Relaxed point defects in Nb4C2Al (P63/mmc)

Each is one defect in a periodic cell, named by the atoms that it adds and removes. Nearby atoms may have rearranged, and its site needn't be the most stable one. Unless it was free, the lattice is the bulk crystal's, which may come from another functional.

One C vacancy (Al14C27Nb56), relaxed in r2SCAN:
97
Lattice="-7.7976 -2.7012 0 6.238 -5.4023 0 0 0 23.8628" pbc="T T T"
Nb 0.041 -7.18 1.207
Nb 4.638 -4.478 1.207
Nb 0 -1.848 1.207
Nb -4.703 -4.482 1.263
Nb -1.565 -4.533 1.263
Nb 1.56 -4.502 1.271
Nb -3.09 -1.79 1.263
C -3.126 -5.411 2.479
C -0.005 -5.411 2.487
C 3.129 -5.402 2.487
C -4.682 -2.691 2.479
C -1.549 -2.703 2.479
C 1.554 -2.692 2.487
Nb -1.56 -6.313 3.744
Nb 1.555 -6.313 3.728
Nb -6.247 -3.596 3.744
Nb -3.119 -3.602 3.731
Nb -0.007 -3.593 3.728
Nb 3.13 -3.6 3.728
Nb -1.55 -0.895 3.744
Al -0.006 -7.206 5.969
Al -4.706 -4.486 5.957
Al -1.56 -4.534 5.957
Al 1.56 -4.502 5.964
Al 4.684 -4.506 5.969
Al -3.092 -1.785 5.957
Al 0 -1.794 5.969
Nb -1.559 -6.302 8.196
Nb 1.564 -6.301 8.191
Nb -6.238 -3.602 8.196
Nb -3.119 -3.602 8.187
Nb 0 -3.606 8.191
Nb 3.115 -3.599 8.191
Nb -1.56 -0.9 8.196
C -3.12 -5.401 9.449
C -4.677 -2.701 9.449
C -1.56 -2.703 9.449
C 0.002 -5.403 9.452
C 3.119 -5.4 9.452
C 1.558 -2.702 9.452
C 0 0 9.452
Nb 0.001 -7.203 10.686
Nb -4.678 -4.501 10.685
Nb -1.56 -4.502 10.685
Nb 1.56 -4.502 10.687
Nb 4.678 -4.501 10.686
Nb -3.119 -1.801 10.685
Nb 0 -1.802 10.686
Nb -1.559 -6.303 13.181
Nb 1.559 -6.303 13.181
Nb -6.238 -3.602 13.181
Nb -3.119 -3.602 13.18
Nb 0 -3.602 13.181
Nb 3.119 -3.602 13.181
Nb -1.56 -0.9 13.181
C -3.119 -5.402 14.415
C 0 -5.403 14.415
C 3.119 -5.402 14.415
C -4.678 -2.701 14.415
C -1.56 -2.701 14.415
C 1.559 -2.701 14.415
C 0 0 14.415
Nb 0 -7.203 15.674
Nb -4.678 -4.502 15.674
Nb -1.56 -4.502 15.674
Nb 1.56 -4.502 15.674
Nb 4.679 -4.502 15.674
Nb -3.119 -1.801 15.674
Nb 0 -1.801 15.674
Al -1.56 -6.302 17.901
Al 1.559 -6.3 17.9
Al -6.237 -3.602 17.901
Al -3.119 -3.602 17.9
Al 0.002 -3.603 17.9
Al 3.117 -3.603 17.9
Al -1.56 -0.901 17.901
Nb 0.003 -7.201 20.124
Nb -4.677 -4.504 20.126
Nb -1.558 -4.499 20.126
Nb 1.56 -4.502 20.125
Nb 4.676 -4.5 20.124
Nb -3.122 -1.801 20.126
Nb 0 -1.804 20.124
C -3.12 -5.402 21.386
C 0.002 -5.401 21.385
C 3.117 -5.402 21.385
C -4.677 -2.701 21.386
C -1.56 -2.702 21.386
C 1.56 -2.703 21.385
C 0 0 21.374
Nb -1.559 -6.307 22.61
Nb 1.555 -6.3 22.633
Nb -6.242 -3.6 22.61
Nb -3.119 -3.602 22.619
Nb 0.004 -3.599 22.633
Nb 3.119 -3.606 22.633
Nb -1.556 -0.898 22.61
